Relaxed surfaces of NBe4C4AlSi2 (P3m1)

Miller indices refer to the conventional cell with roughly a = 3.1 Å, c = 12.6 Å. A slab's termination, or an adsorbate's site, needn't be the most stable one. Unless it was free, the lattice is the bulk crystal's, which may come from another functional.

A (0001) slab (1 Al, 4 Be, 4 C, 1 N and 2 Si atoms), relaxed in r2SCAN with the first 3 atoms held:
12
Lattice="3.0654 0 0 -1.5327 2.6547 0 0 0 25.2587" pbc="T T F"
Al 0 0 11.08
C 0 0 13.043
Si 0 1.77 13.648
Be 0 0 7.069
C 0 1.77 7.534
Be 1.533 0.885 8.168
Be 0 1.77 9.446
C 1.533 0.885 10.057
C 0 1.77 15.541
Si 0 0 16.182
N 0 0 17.944
Be 0 1.77 18.128

A (11-20) slab (7 Al, 28 Be, 28 C, 7 N and 14 Si atoms), relaxed in r2SCAN:
84
Lattice="5.3094 0 0 0 12.6576 0 0 0 23.1162" pbc="T T F"
Al 5.011 5.89 6.908
C 5.306 7.766 6.879
Be 1.829 4.101 7.005
C 3.467 4.755 6.963
C 1.773 10.295 6.98
Be 0.156 1.705 7.103
C 1.787 2.326 7.078
Be 3.421 2.998 7.069
N 0.123 0.075 7.151
Be 1.757 0.56 7.234
Si 1.562 8.531 7.166
Si 0.204 11.067 7.195
C 0.825 4.864 8.398
Al 2.578 5.851 8.364
Si 4.444 8.4 8.385
N 2.705 0.05 8.54
C 4.437 2.356 8.479
Be 0.885 3.001 8.536
Be 4.398 4.211 8.466
C 2.671 7.813 8.45
C 4.43 10.33 8.471
Si 2.679 10.942 8.458
Be 4.434 0.441 8.556
Be 2.691 1.764 8.586
Be 1.788 4.246 10.03
C 3.516 4.886 10.015
Al 5.28 5.878 9.973
C 5.304 7.842 10
Si 1.774 8.423 10.022
C 1.796 10.344 10.023
Si 0.025 10.944 10.043
N 0.017 0.052 10.067
Be 1.786 0.406 10.066
Be 0.031 1.742 10.057
C 1.78 2.393 10.057
Be 3.548 3.021 10.053
N 2.671 0.057 11.558
Be 4.432 0.414 11.558
Be 2.664 1.761 11.558
C 4.436 2.393 11.558
Be 0.901 3.009 11.558
Be 4.428 4.263 11.558
C 0.866 4.899 11.558
Al 2.648 5.873 11.558
C 2.664 7.828 11.558
Si 4.439 8.418 11.558
C 4.435 10.333 11.558
Si 2.67 10.944 11.558
N 0.017 0.052 13.049
Be 1.786 0.406 13.05
Be 0.031 1.742 13.059
C 1.78 2.393 13.059
Be 3.548 3.021 13.063
Be 1.788 4.246 13.086
C 3.516 4.886 13.101
Al 5.28 5.878 13.143
C 5.304 7.842 13.116
Si 1.774 8.423 13.094
C 1.796 10.344 13.093
Si 0.025 10.944 13.073
Be 2.691 1.764 14.53
N 2.705 0.05 14.576
Be 4.434 0.441 14.56
C 4.437 2.356 14.637
Be 0.885 3.001 14.58
Be 4.398 4.211 14.65
C 4.43 10.33 14.646
C 0.825 4.864 14.719
C 2.671 7.813 14.666
Si 4.444 8.4 14.732
Si 2.679 10.942 14.658
Al 2.578 5.851 14.753
Be 1.757 0.56 15.883
Si 1.562 8.531 15.95
Si 0.204 11.067 15.921
N 0.123 0.075 15.965
Be 0.156 1.705 16.014
C 1.787 2.326 16.038
Be 3.421 2.998 16.048
Be 1.829 4.101 16.111
C 1.773 10.295 16.137
C 3.467 4.755 16.153
Al 5.011 5.89 16.208
C 5.306 7.766 16.237

A (01-11) slab (4 Al, 16 Be, 16 C, 4 N and 8 Si atoms), relaxed in r2SCAN with the first 22 atoms held:
48
Lattice="3.0654 0 0 -1.5327 12.9329 0 0 0 23.806" pbc="T T F"
N 1.533 0.603 9.904
Be 0 4.859 9.915
C 0 3.054 10.294
Si 0 11.812 10.266
C 1.533 5.681 10.647
Be 0 1.142 10.695
C 0 8.75 10.908
Be 1.533 3.822 11.037
Al 0 6.829 11.311
C 1.533 11.397 11.257
Si 1.533 9.523 11.65
Be 0 2.796 12.156
N 0 1.147 12.502
Be 1.533 5.404 12.514
C 1.533 3.599 12.892
Si 1.533 12.357 12.864
C 0 6.226 13.245
Be 1.533 1.687 13.293
C 1.533 9.295 13.506
Be 0 4.367 13.635
Al 1.533 7.374 13.909
C 0 11.942 13.855
Be 0 1.701 7.125
Be 1.533 4.252 7.418
N 0 0.082 7.451
C 1.533 2.463 7.691
Si 1.533 11.415 7.882
C 0 5.032 7.998
Be 1.533 0.65 8.114
Be 0 3.297 8.425
Al 1.533 6.264 8.437
C 1.533 8.18 8.355
C 0 10.802 8.641
Si 0 8.879 8.971
Be 1.533 2.266 9.568
Si 0 10.079 14.212
Be 1.533 3.376 14.713
N 1.533 1.697 15.124
Be 0 5.922 15.124
C 0 4.11 15.514
Si 0 12.883 15.523
Be 0 2.283 15.606
C 1.533 6.711 15.902
Be 1.533 4.886 16.122
C 0 9.753 16.237
C 1.533 12.421 16.388
Al 0 7.799 16.536
Si 1.533 10.694 16.594

A (01-12) slab (5 Al, 20 Be, 20 C, 5 N and 10 Si atoms), relaxed in r2SCAN with the first 24 atoms held:
60
Lattice="3.0654 0 0 0 13.726 0 0 0 26.9802" pbc="T T F"
Be 1.533 6.29 11.856
C 0 12.964 11.935
Be 0 3.662 11.999
C 1.533 10.298 12.094
C 0 7.236 12.419
C 1.533 4.589 12.569
N 0 2.108 12.651
Si 0 11.198 12.676
Al 1.533 8.488 12.853
Be 0 5.484 13.154
Si 0 0.484 13.332
Be 1.533 2.788 13.325
Be 0 7.317 14.304
C 1.533 0.264 14.384
Be 1.533 4.689 14.447
C 0 11.325 14.542
C 1.533 8.263 14.867
C 0 5.616 15.017
N 1.533 3.135 15.099
Si 1.533 12.225 15.124
Al 0 9.515 15.301
Be 1.533 6.511 15.602
Si 1.533 1.511 15.78
Be 0 3.815 15.773
Be 1.533 4.261 7.064
Be 0 1.674 7.286
C 0 5.169 7.491
C 1.533 2.566 7.685
N 0 0.173 7.931
Al 1.533 6.347 7.981
Be 0 3.451 8.294
Be 1.533 0.823 8.494
Si 0 12.392 8.639
Be 0 5.252 9.455
C 1.533 11.9 9.468
Be 1.533 2.664 9.616
C 0 9.231 9.648
C 1.533 6.183 9.967
C 0 3.563 10.142
Si 1.533 10.059 10.165
N 1.533 1.106 10.26
Al 0 7.479 10.372
Be 1.533 4.464 10.737
Be 0 1.772 10.925
Si 1.533 13.21 10.927
C 0 1.285 16.797
Be 1.533 8.351 16.813
Be 0 5.737 16.888
C 1.533 12.336 16.996
C 0 9.282 17.391
N 0 4.164 17.518
C 1.533 6.626 17.489
Si 0 13.242 17.604
Al 1.533 10.532 17.738
Be 1.533 4.77 17.943
Be 0 7.505 17.951
Si 0 2.511 18.304
C 1.533 2.295 19.236
C 0 13.37 19.454
Si 1.533 0.565 19.68
